Relaxed structures from a DFT study of Al(CH3)3 adsorbed on Al-terminated RuAl(100) precovered with 1.9 tmm per nm²

They can include metastable forms and reference structures, such as a clean host or a free molecule. Learned potentials proposed many of the starting structures, and made any amorphous part.

A slab (Al49C11H21Ru36), relaxed in rev-vdW-DF2 with the first 48 atoms held:
117
Lattice="10.7907 0 0 -4.1503 9.9606 0 0 0 27.5" pbc="T T F"
Al 0 0 6
Al 4.15 0.83 6
Al 8.3 1.66 6
Al 1.66 2.49 6
Al 5.81 3.32 6
Al -0.83 4.15 6
Al 3.32 4.98 6
Al 7.471 5.81 6
Al 0.83 6.64 6
Al 4.98 7.471 6
Al -1.66 8.3 6
Al 2.49 9.131 6
Ru 2.075 0.415 7.496
Ru 6.225 1.245 7.496
Ru -0.415 2.075 7.496
Ru 3.735 2.905 7.496
Ru 7.886 3.735 7.496
Ru 1.245 4.565 7.496
Ru 5.395 5.395 7.496
Ru -1.245 6.225 7.496
Ru 2.905 7.056 7.496
Ru 7.055 7.886 7.496
Ru 0.415 8.716 7.496
Ru 4.565 9.546 7.496
Al 0 0 8.993
Al 4.15 0.83 8.993
Al 8.3 1.66 8.993
Al 1.66 2.49 8.993
Al 5.81 3.32 8.993
Al -0.83 4.15 8.993
Al 3.32 4.98 8.993
Al 7.471 5.81 8.993
Al 0.83 6.64 8.993
Al 4.98 7.471 8.993
Al -1.66 8.3 8.993
Al 2.49 9.131 8.993
Ru 2.075 0.415 10.489
Ru 6.225 1.245 10.489
Ru -0.415 2.075 10.489
Ru 3.735 2.905 10.489
Ru 7.886 3.735 10.489
Ru 1.245 4.565 10.489
Ru 5.395 5.395 10.489
Ru -1.245 6.225 10.489
Ru 2.905 7.056 10.489
Ru 7.055 7.886 10.489
Ru 0.415 8.716 10.489
Ru 4.565 9.546 10.489
Al 1.636 2.502 11.948
Al 10.78 0.006 11.975
Al 4.173 0.822 11.962
Al 8.271 1.674 12.019
Al 5.853 3.332 11.991
Al -0.859 4.145 12.013
Al 3.329 4.952 11.956
Al 7.492 5.799 12.012
Al 0.808 6.659 11.979
Al 5.007 7.483 11.971
Al -1.674 8.25 11.989
Al 2.495 9.152 11.968
Ru 2.09 0.377 13.424
Ru 2.928 7.024 13.414
Ru -0.447 2.065 13.521
Ru 3.73 2.873 13.459
Ru 1.266 4.623 13.505
Ru 5.365 5.43 13.509
Ru 0.372 8.734 13.523
Ru 6.186 1.243 13.553
Ru -1.191 6.215 13.57
Ru 7.022 7.94 13.572
Ru 4.622 9.526 13.55
Ru 7.913 3.717 13.837
Al 1.653 2.483 14.651
Al 2.484 9.098 14.68
Al 5.701 3.33 14.766
Al 7.437 5.908 14.764
Al 8.295 1.501 14.931
Al -0.667 4.172 14.931
Al 3.32 4.912 14.911
Al -1.658 8.237 14.946
Al 0.129 0.068 15.005
Al 4.037 0.823 15.005
Al 0.958 6.731 14.976
Al 4.881 7.466 15.01
Al 8.136 3.562 16.502
H 0.315 4.293 16.888
C 0.808 0.273 17.047
H 8.555 0.551 16.952
C 3.324 0.731 17.043
C 3.251 5.056 17.038
C 1.695 6.975 17.015
C 3.05 6.468 17.126
C 4.209 7.338 17.057
C -1.709 8.384 17.082
C -1.962 9.784 17.145
C 8.12 1.539 17.185
C -0.748 4.212 17.181
H 0.655 1.326 17.327
H 3.098 1.767 17.336
H 1.597 8.043 17.268
H 2.409 4.428 17.355
H 4.216 4.686 17.398
H -2.528 7.725 17.396
H -0.723 8.047 17.417
H 4.012 8.367 17.389
H 7.077 1.356 17.488
H 4.203 0.36 17.593
H -1.002 5.186 17.63
H 0.977 6.38 17.598
H 5.085 6.922 17.576
H 6.757 9.583 17.604
H 6.809 5.472 17.744
C 6.995 4.395 17.899
H -0.72 3.457 17.986
H 6.011 3.907 17.988
H 8.686 1.841 18.084
H 7.494 4.29 18.878

A slab (Al49C11H21Ru36), relaxed in rev-vdW-DF2 with the first 48 atoms held:
117
Lattice="10.7907 0 0 -4.1503 9.9606 0 0 0 27.5" pbc="T T F"
Al 0 0 6
Al 4.15 0.83 6
Al 8.3 1.66 6
Al 1.66 2.49 6
Al 5.81 3.32 6
Al -0.83 4.15 6
Al 3.32 4.98 6
Al 7.471 5.81 6
Al 0.83 6.64 6
Al 4.98 7.471 6
Al -1.66 8.3 6
Al 2.49 9.131 6
Ru 2.075 0.415 7.496
Ru 6.225 1.245 7.496
Ru -0.415 2.075 7.496
Ru 3.735 2.905 7.496
Ru 7.886 3.735 7.496
Ru 1.245 4.565 7.496
Ru 5.395 5.395 7.496
Ru -1.245 6.225 7.496
Ru 2.905 7.056 7.496
Ru 7.055 7.886 7.496
Ru 0.415 8.716 7.496
Ru 4.565 9.546 7.496
Al 0 0 8.993
Al 4.15 0.83 8.993
Al 8.3 1.66 8.993
Al 1.66 2.49 8.993
Al 5.81 3.32 8.993
Al -0.83 4.15 8.993
Al 3.32 4.98 8.993
Al 7.471 5.81 8.993
Al 0.83 6.64 8.993
Al 4.98 7.471 8.993
Al -1.66 8.3 8.993
Al 2.49 9.131 8.993
Ru 2.075 0.415 10.489
Ru 6.225 1.245 10.489
Ru -0.415 2.075 10.489
Ru 3.735 2.905 10.489
Ru 7.886 3.735 10.489
Ru 1.245 4.565 10.489
Ru 5.395 5.395 10.489
Ru -1.245 6.225 10.489
Ru 2.905 7.056 10.489
Ru 7.055 7.886 10.489
Ru 0.415 8.716 10.489
Ru 4.565 9.546 10.489
Al 0.851 6.622 11.948
Al 0.018 0.013 11.968
Al 4.144 0.874 11.99
Al 8.303 1.69 11.971
Al 1.684 2.468 12.019
Al 5.792 3.336 12.012
Al -0.82 4.142 11.975
Al 3.327 4.951 12.013
Al 7.429 5.778 11.989
Al 5.006 7.457 11.979
Al -1.676 8.318 11.962
Al 2.461 9.128 11.956
Ru -1.287 6.224 13.425
Ru 4.528 9.555 13.414
Ru 6.269 1.23 13.508
Ru 1.247 4.531 13.521
Ru 2.951 7.097 13.505
Ru 7.089 7.853 13.523
Ru 0.387 8.698 13.458
Ru 2.089 0.377 13.553
Ru -0.454 2.12 13.551
Ru 7.948 3.726 13.571
Ru 5.364 5.441 13.57
Ru 3.708 2.924 13.836
Al 0.826 6.631 14.65
Al 6.613 9.943 14.681
Al 4.202 0.733 14.766
Al 5.913 3.327 14.764
Al 1.517 2.423 14.932
Al 3.275 5.139 14.93
Al 7.411 5.788 14.946
Al 2.428 9.104 14.91
Al 8.335 1.567 15.009
Al -0.817 4.295 15.006
Al 5.014 7.624 14.977
Al -1.624 8.193 15.005
Al 3.482 3.07 16.502
H 2.998 6.089 16.886
H 0.543 2.319 16.963
C -0.891 5.003 17.047
C -1.436 7.501 17.043
C 4.957 8.399 17.015
C 2.587 9.096 17.038
C 8.473 0.9 17.055
C 7.564 5.797 17.082
C -1.838 6.104 17.144
C 3.967 9.455 17.125
C 1.624 2.272 17.186
C 3.341 5.08 17.181
H 0.139 5.267 17.326
H -0.392 7.69 17.335
H 5.979 8.72 17.269
H 9.498 1.115 17.389
H 7.273 4.787 17.396
H 6.873 6.577 17.418
H 2.332 8.078 17.354
H 1.874 9.844 17.396
H 1.842 1.232 17.476
H 7.751 1.548 17.573
H -1.227 4.114 17.604
H 4.339 5.229 17.624
H 4.683 7.508 17.599
H -2.115 8.171 17.593
H 5.758 2.604 17.752
C 4.695 2.348 17.9
H 4.637 1.251 17.989
H 2.638 4.812 17.989
H 1.708 2.899 18.091
H 4.395 2.763 18.879

A slab (Al49C11H21Ru36), relaxed in rev-vdW-DF2 with the first 48 atoms held:
117
Lattice="10.7907 0 0 -4.1503 9.9606 0 0 0 27.5" pbc="T T F"
Al 0 0 6
Al 4.15 0.83 6
Al 8.3 1.66 6
Al 1.66 2.49 6
Al 5.81 3.32 6
Al -0.83 4.15 6
Al 3.32 4.98 6
Al 7.471 5.81 6
Al 0.83 6.64 6
Al 4.98 7.471 6
Al -1.66 8.3 6
Al 2.49 9.131 6
Ru 2.075 0.415 7.496
Ru 6.225 1.245 7.496
Ru -0.415 2.075 7.496
Ru 3.735 2.905 7.496
Ru 7.886 3.735 7.496
Ru 1.245 4.565 7.496
Ru 5.395 5.395 7.496
Ru -1.245 6.225 7.496
Ru 2.905 7.056 7.496
Ru 7.055 7.886 7.496
Ru 0.415 8.716 7.496
Ru 4.565 9.546 7.496
Al 0 0 8.993
Al 4.15 0.83 8.993
Al 8.3 1.66 8.993
Al 1.66 2.49 8.993
Al 5.81 3.32 8.993
Al -0.83 4.15 8.993
Al 3.32 4.98 8.993
Al 7.471 5.81 8.993
Al 0.83 6.64 8.993
Al 4.98 7.471 8.993
Al -1.66 8.3 8.993
Al 2.49 9.131 8.993
Ru 2.075 0.415 10.489
Ru 6.225 1.245 10.489
Ru -0.415 2.075 10.489
Ru 3.735 2.905 10.489
Ru 7.886 3.735 10.489
Ru 1.245 4.565 10.489
Ru 5.395 5.395 10.489
Ru -1.245 6.225 10.489
Ru 2.905 7.056 10.489
Ru 7.055 7.886 10.489
Ru 0.415 8.716 10.489
Ru 4.565 9.546 10.489
Al 8.302 1.652 11.935
Al 6.632 9.959 11.935
Al 4.131 0.827 11.973
Al 1.683 2.533 11.979
Al 5.792 3.344 11.978
Al -0.8 4.188 11.979
Al 7.475 5.791 11.973
Al 4.943 7.431 12
Al -1.631 8.293 11.978
Al 2.469 9.08 12
Al 3.301 5.008 12.05
Al 0.863 6.633 12.05
Ru 6.198 1.226 13.421
Ru -0.404 2.091 13.442
Ru 7.049 7.852 13.422
Ru 2.077 0.386 13.465
Ru 3.78 2.909 13.54
Ru 7.859 3.726 13.465
Ru -1.258 6.268 13.541
Ru 4.545 9.514 13.481
Ru 5.436 5.388 13.587
Ru 0.393 8.749 13.587
Ru 2.937 7.102 13.666
Ru 1.266 4.596 13.824
Al 10.774 -0.001 14.671
Al 8.307 1.644 14.671
Al 1.688 2.384 14.741
Al -0.938 4.135 14.742
Al 4.098 0.83 14.944
Al 7.491 5.761 14.945
Al 5.879 3.2 14.977
Al 3.47 4.995 14.953
Al 0.788 6.784 14.955
Al 5.084 7.512 15.011
Al -1.797 8.317 14.977
Al 2.49 9.241 15.01
Al 1.374 4.756 16.498
H 4.391 5.04 16.914
H 0.43 7.645 16.908
C 6.601 0.005 17.043
C 6.148 2.504 17.015
C 5.77 7.753 17.044
C -2.538 8.293 17.017
C 4.286 0.872 17.074
C 5.691 1.13 17.134
C 7.461 5.949 17.074
C 7.159 7.345 17.135
C 3.354 4.809 17.224
C 0.672 6.612 17.222
H 7.642 0.243 17.307
H 7.211 2.645 17.261
H 5.591 8.805 17.31
H -2.814 9.328 17.267
H 3.626 1.68 17.409
H 6.679 5.268 17.429
H -2.328 5.653 17.407
H -0.191 9.848 17.427
H 5.53 3.201 17.598
H -0.586 3.411 17.641
H 5.093 7.094 17.607
H -1.658 7.984 17.598
H 2.103 9.086 17.603
H 0.885 2.437 17.654
H 3.415 3.813 17.69
H -0.24 6.259 17.728
C 0.511 3.471 17.758
H 3.163 5.548 18.02
H 1.454 6.76 17.985
H 0.709 3.785 18.799

A slab (Al49C11H21Ru36), relaxed in rev-vdW-DF2 with the first 48 atoms held:
117
Lattice="10.7907 0 0 -4.1503 9.9606 0 0 0 27.5" pbc="T T F"
Al 0 0 6
Al 4.15 0.83 6
Al 8.3 1.66 6
Al 1.66 2.49 6
Al 5.81 3.32 6
Al -0.83 4.15 6
Al 3.32 4.98 6
Al 7.471 5.81 6
Al 0.83 6.64 6
Al 4.98 7.471 6
Al -1.66 8.3 6
Al 2.49 9.131 6
Ru 2.075 0.415 7.496
Ru 6.225 1.245 7.496
Ru -0.415 2.075 7.496
Ru 3.735 2.905 7.496
Ru 7.886 3.735 7.496
Ru 1.245 4.565 7.496
Ru 5.395 5.395 7.496
Ru -1.245 6.225 7.496
Ru 2.905 7.056 7.496
Ru 7.055 7.886 7.496
Ru 0.415 8.716 7.496
Ru 4.565 9.546 7.496
Al 0 0 8.993
Al 4.15 0.83 8.993
Al 8.3 1.66 8.993
Al 1.66 2.49 8.993
Al 5.81 3.32 8.993
Al -0.83 4.15 8.993
Al 3.32 4.98 8.993
Al 7.471 5.81 8.993
Al 0.83 6.64 8.993
Al 4.98 7.471 8.993
Al -1.66 8.3 8.993
Al 2.49 9.131 8.993
Ru 2.075 0.415 10.489
Ru 6.225 1.245 10.489
Ru -0.415 2.075 10.489
Ru 3.735 2.905 10.489
Ru 7.886 3.735 10.489
Ru 1.245 4.565 10.489
Ru 5.395 5.395 10.489
Ru -1.245 6.225 10.489
Ru 2.905 7.056 10.489
Ru 7.055 7.886 10.489
Ru 0.415 8.716 10.489
Ru 4.565 9.546 10.489
Al 5.001 7.453 11.949
Al 4.168 0.843 11.968
Al 8.295 1.704 11.991
Al 1.662 2.52 11.971
Al 5.834 3.298 12.02
Al -0.849 4.166 12.012
Al 3.33 4.973 11.975
Al 7.477 5.781 12.013
Al 0.789 6.608 11.989
Al -1.634 8.288 11.979
Al 2.474 9.149 11.962
Al 6.611 9.958 11.956
Ru 2.037 0.425 13.414
Ru 2.864 7.055 13.425
Ru -0.372 2.061 13.509
Ru 3.695 2.95 13.55
Ru 5.398 5.362 13.521
Ru 7.101 7.927 13.505
Ru 0.449 8.683 13.523
Ru 4.538 9.528 13.459
Ru 6.239 1.208 13.553
Ru 1.308 4.555 13.571
Ru -1.276 6.271 13.569
Ru 7.858 3.753 13.838
Al 4.123 0.812 14.68
Al 4.976 7.461 14.651
Al 8.352 1.562 14.767
Al -0.727 4.158 14.764
Al 5.665 3.253 14.932
Al 7.428 5.97 14.931
Al 0.771 6.618 14.946
Al 6.578 9.934 14.911
Al 1.694 2.396 15.01
Al 3.334 5.126 15.004
Al -1.626 8.454 14.976
Al 2.527 9.023 15.005
Al 7.628 3.899 16.501
H 7.167 6.921 16.889
H 4.684 3.133 16.953
C 3.261 5.833 17.047
C 2.715 8.33 17.043
C -1.684 9.228 17.015
C -4.054 9.927 17.038
C 1.477 0.323 17.126
C 1.834 1.728 17.056
C 0.925 6.626 17.081
C 2.315 6.933 17.145
C 5.765 3.105 17.183
C 7.497 5.908 17.183
H 4.292 6.097 17.326
H 3.758 8.521 17.337
H -0.662 9.547 17.269
H 10.175 0.714 17.397
H 2.859 1.942 17.389
H 0.634 5.616 17.395
H 0.234 7.405 17.417
H 6.48 8.908 17.354
H 5.994 2.071 17.484
H 1.113 2.376 17.576
H 2.927 4.943 17.604
H -2.296 6.045 17.632
H -1.958 8.336 17.597
H 2.034 8.999 17.592
H -0.898 3.401 17.762
C 8.826 3.158 17.903
H 8.752 2.061 17.985
H 6.789 5.646 17.988
H 5.832 3.743 18.082
H 8.527 3.571 18.882

A slab (Al49C11H21Ru36), relaxed in rev-vdW-DF2 with the first 48 atoms held:
117
Lattice="10.7907 0 0 -4.1503 9.9606 0 0 0 27.5" pbc="T T F"
Al 0 0 6
Al 4.15 0.83 6
Al 8.3 1.66 6
Al 1.66 2.49 6
Al 5.81 3.32 6
Al -0.83 4.15 6
Al 3.32 4.98 6
Al 7.471 5.81 6
Al 0.83 6.64 6
Al 4.98 7.471 6
Al -1.66 8.3 6
Al 2.49 9.131 6
Ru 2.075 0.415 7.496
Ru 6.225 1.245 7.496
Ru -0.415 2.075 7.496
Ru 3.735 2.905 7.496
Ru 7.886 3.735 7.496
Ru 1.245 4.565 7.496
Ru 5.395 5.395 7.496
Ru -1.245 6.225 7.496
Ru 2.905 7.056 7.496
Ru 7.055 7.886 7.496
Ru 0.415 8.716 7.496
Ru 4.565 9.546 7.496
Al 0 0 8.993
Al 4.15 0.83 8.993
Al 8.3 1.66 8.993
Al 1.66 2.49 8.993
Al 5.81 3.32 8.993
Al -0.83 4.15 8.993
Al 3.32 4.98 8.993
Al 7.471 5.81 8.993
Al 0.83 6.64 8.993
Al 4.98 7.471 8.993
Al -1.66 8.3 8.993
Al 2.49 9.131 8.993
Ru 2.075 0.415 10.489
Ru 6.225 1.245 10.489
Ru -0.415 2.075 10.489
Ru 3.735 2.905 10.489
Ru 7.886 3.735 10.489
Ru 1.245 4.565 10.489
Ru 5.395 5.395 10.489
Ru -1.245 6.225 10.489
Ru 2.905 7.056 10.489
Ru 7.055 7.886 10.489
Ru 0.415 8.716 10.489
Ru 4.565 9.546 10.489
Al 0.025 0.011 11.992
Al 4.122 0.79 12.009
Al 8.308 1.663 11.957
Al 1.674 2.462 11.987
Al 5.796 3.303 11.959
Al -0.849 4.146 11.972
Al 3.323 4.989 11.959
Al 7.487 5.839 11.966
Al 0.834 6.668 11.993
Al 4.985 7.448 11.976
Al -1.643 8.331 12.017
Al 2.46 9.131 11.988
Ru 1.221 4.558 13.437
Ru 4.57 9.512 13.439
Ru 6.213 1.224 13.518
Ru -0.374 2.079 13.533
Ru 3.718 2.886 13.525
Ru 7.869 3.743 13.477
Ru 5.408 5.385 13.483
Ru -1.2 6.231 13.54
Ru 2.903 7.098 13.541
Ru 7.035 7.931 13.548
Ru 2.014 0.45 13.659
Ru 0.469 8.674 13.655
Al 8.315 1.654 14.682
Al 3.311 4.993 14.691
Al 7.482 5.831 14.732
Al 4.142 0.817 14.826
Al 5.808 3.315 14.777
Al -1.666 8.295 14.822
Al -0.877 4.123 14.876
Al 4.982 7.404 14.933
Al 10.649 0.016 15.046
Al 1.642 2.62 15.043
Al 0.902 6.518 15.03
Al 2.612 9.169 15.04
C -0.804 4.197 17.012
C 1.492 3.309 17.101
H -1.476 5.064 17.104
C 1.049 5.819 17.078
C 4.97 7.516 17.06
C 3.299 9.338 17.072
C 5.798 9.843 17.081
C 0.598 4.445 17.161
C 4.686 8.911 17.162
H -1.205 3.225 17.313
H 7.274 0.419 17.377
H 9.696 0.905 17.4
H 2.518 3.514 17.438
H 2.092 5.969 17.39
H 4.176 6.832 17.384
H 5.968 7.197 17.381
H 6.54 4.441 17.48
H 1.085 2.413 17.595
H 0.381 6.524 17.593
H 2.612 8.66 17.601
H 6.692 9.482 17.612
H -2.412 7.171 17.837
H 7.078 2.904 18.209
C 6.905 3.974 18.415
C -2.227 6.865 18.884
H 6.071 4.027 19.136
Al 8.514 4.894 19.126
H -1.272 7.317 19.195
H -3.018 7.345 19.487
H -1.07 2.921 20.294
H -0.101 4.406 20.431
C -1.129 4.01 20.453
H -1.508 4.163 21.477

A slab (Al49C11H21Ru36), relaxed in rev-vdW-DF2 with the first 48 atoms held:
117
Lattice="10.7907 0 0 -4.1503 9.9606 0 0 0 30" pbc="T T F"
Al 0 0 6
Al 4.15 0.83 6
Al 8.3 1.66 6
Al 1.66 2.49 6
Al 5.81 3.32 6
Al -0.83 4.15 6
Al 3.32 4.98 6
Al 7.471 5.81 6
Al 0.83 6.64 6
Al 4.98 7.471 6
Al -1.66 8.3 6
Al 2.49 9.131 6
Ru 2.075 0.415 7.496
Ru 6.225 1.245 7.496
Ru -0.415 2.075 7.496
Ru 3.735 2.905 7.496
Ru 7.886 3.735 7.496
Ru 1.245 4.565 7.496
Ru 5.395 5.395 7.496
Ru -1.245 6.225 7.496
Ru 2.905 7.056 7.496
Ru 7.055 7.886 7.496
Ru 0.415 8.716 7.496
Ru 4.565 9.546 7.496
Al 0 0 8.993
Al 4.15 0.83 8.993
Al 8.3 1.66 8.993
Al 1.66 2.49 8.993
Al 5.81 3.32 8.993
Al -0.83 4.15 8.993
Al 3.32 4.98 8.993
Al 7.471 5.81 8.993
Al 0.83 6.64 8.993
Al 4.98 7.471 8.993
Al -1.66 8.3 8.993
Al 2.49 9.131 8.993
Ru 2.075 0.415 10.489
Ru 6.225 1.245 10.489
Ru -0.415 2.075 10.489
Ru 3.735 2.905 10.489
Ru 7.886 3.735 10.489
Ru 1.245 4.565 10.489
Ru 5.395 5.395 10.489
Ru -1.245 6.225 10.489
Ru 2.905 7.056 10.489
Ru 7.055 7.886 10.489
Ru 0.415 8.716 10.489
Ru 4.565 9.546 10.489
Al 4.167 0.817 11.976
Al 8.277 1.642 11.98
Al 1.653 2.506 11.956
Al 5.818 3.328 11.971
Al -0.825 4.159 11.973
Al 3.33 4.956 11.975
Al 7.483 5.834 11.995
Al 0.813 6.66 11.988
Al 5.002 7.486 11.99
Al -1.675 8.258 12.003
Al 2.494 9.147 11.981
Al 6.63 9.947 11.984
Ru 2.08 0.382 13.442
Ru 2.92 7.03 13.443
Ru -0.43 2.059 13.499
Ru 3.745 2.875 13.491
Ru 7.893 3.736 13.511
Ru 1.261 4.618 13.527
Ru 5.377 5.429 13.536
Ru 6.177 1.246 13.561
Ru -1.195 6.226 13.578
Ru 7.02 7.919 13.606
Ru 0.378 8.726 13.559
Ru 4.616 9.537 13.577
Al 1.658 2.494 14.68
Al 2.49 9.113 14.717
Al 8.286 1.646 14.791
Al 5.798 3.342 14.774
Al -0.799 4.136 14.792
Al 7.471 5.821 14.775
Al 3.336 4.904 14.925
Al 0.112 0.055 15.029
Al 4.024 0.82 15.024
Al 0.959 6.704 15.019
Al 4.877 7.463 15.035
Al -1.668 8.245 14.967
C 0.797 0.286 17.053
C 3.31 0.739 17.061
C 3.315 5.012 17.053
C 1.679 6.86 17.059
C 4.185 7.327 17.078
C -1.727 8.392 17.099
C 3.059 6.412 17.153
C -1.977 9.794 17.161
H 0.64 1.34 17.325
H 3.085 1.778 17.341
H 2.499 4.348 17.361
H 4.305 4.67 17.377
H -2.55 7.735 17.404
H 1.532 7.907 17.363
H -0.745 8.049 17.438
H 3.956 8.356 17.389
H 4.19 0.374 17.613
H 0.985 6.197 17.599
H 5.076 6.949 17.602
H 6.737 9.599 17.604
H -0.607 3.154 18.551
H 1.105 3.29 18.96
C 0.089 3.44 19.361
H -0.046 4.517 19.547
H 1.074 0.184 20.251
H 5.984 9.826 20.33
C 0.169 0.393 20.842
Al -0.229 2.313 20.949
H -3.868 9.88 21.829
H -1.368 4.099 22.466
C -0.972 3.081 22.596
H 9.014 2.454 23.011
H -0.195 3.133 23.378

A slab (Al48C8H12Ru36), relaxed in rev-vdW-DF2 with the first 48 atoms held:
104
Lattice="10.7907 0 0 -4.1503 9.9606 0 0 0 27.5" pbc="T T F"
Al 0 0 6
Al 4.15 0.83 6
Al 8.3 1.66 6
Al 1.66 2.49 6
Al 5.81 3.32 6
Al -0.83 4.15 6
Al 3.32 4.98 6
Al 7.471 5.81 6
Al 0.83 6.64 6
Al 4.98 7.471 6
Al -1.66 8.3 6
Al 2.49 9.131 6
Ru 2.075 0.415 7.496
Ru 6.225 1.245 7.496
Ru -0.415 2.075 7.496
Ru 3.735 2.905 7.496
Ru 7.886 3.735 7.496
Ru 1.245 4.565 7.496
Ru 5.395 5.395 7.496
Ru -1.245 6.225 7.496
Ru 2.905 7.056 7.496
Ru 7.055 7.886 7.496
Ru 0.415 8.716 7.496
Ru 4.565 9.546 7.496
Al 0 0 8.993
Al 4.15 0.83 8.993
Al 8.3 1.66 8.993
Al 1.66 2.49 8.993
Al 5.81 3.32 8.993
Al -0.83 4.15 8.993
Al 3.32 4.98 8.993
Al 7.471 5.81 8.993
Al 0.83 6.64 8.993
Al 4.98 7.471 8.993
Al -1.66 8.3 8.993
Al 2.49 9.131 8.993
Ru 2.075 0.415 10.489
Ru 6.225 1.245 10.489
Ru -0.415 2.075 10.489
Ru 3.735 2.905 10.489
Ru 7.886 3.735 10.489
Ru 1.245 4.565 10.489
Ru 5.395 5.395 10.489
Ru -1.245 6.225 10.489
Ru 2.905 7.056 10.489
Ru 7.055 7.886 10.489
Ru 0.415 8.716 10.489
Ru 4.565 9.546 10.489
Al 10.764 -0.001 11.975
Al 4.164 0.841 11.981
Al 8.305 1.669 11.97
Al 1.667 2.516 11.99
Al 5.802 3.291 11.979
Al -0.812 4.17 11.994
Al 3.311 4.966 11.984
Al 7.476 5.818 11.972
Al 0.797 6.609 12.002
Al 4.997 7.469 11.955
Al -1.636 8.293 11.987
Al 2.472 9.14 11.975
Ru 2.045 0.419 13.442
Ru 2.873 7.047 13.442
Ru -0.377 2.069 13.536
Ru 7.884 3.741 13.509
Ru 5.385 5.375 13.499
Ru 7.098 7.92 13.525
Ru 4.534 9.543 13.49
Ru 6.245 1.201 13.56
Ru 3.707 2.95 13.579
Ru 1.29 4.544 13.607
Ru -1.264 6.271 13.576
Ru 0.439 8.686 13.556
Al 4.134 0.824 14.715
Al 4.983 7.47 14.677
Al 8.325 1.657 14.772
Al 5.804 3.3 14.79
Al -0.82 4.154 14.773
Al 7.446 5.832 14.787
Al 6.562 9.943 14.924
Al 1.692 2.389 15.035
Al 3.328 5.108 15.033
Al 0.783 6.613 14.964
Al -1.65 8.442 15.015
Al 2.53 9.012 15.021
C 1.826 1.694 17.075
C 3.279 5.842 17.06
C 0.938 6.62 17.095
C 2.718 8.333 17.059
C -1.782 9.165 17.055
C -4.122 9.956 17.054
C 1.419 0.301 17.152
C 2.326 6.935 17.162
H 4.31 6.111 17.329
H 10.122 0.775 17.383
H 2.862 1.881 17.391
H 0.65 5.608 17.401
H 0.24 7.393 17.431
H 3.758 8.532 17.355
H 6.371 8.948 17.365
H -0.76 9.436 17.359
H 1.131 2.368 17.598
H 2.956 4.949 17.618
H -2.12 8.268 17.597
H 2.031 9.003 17.6
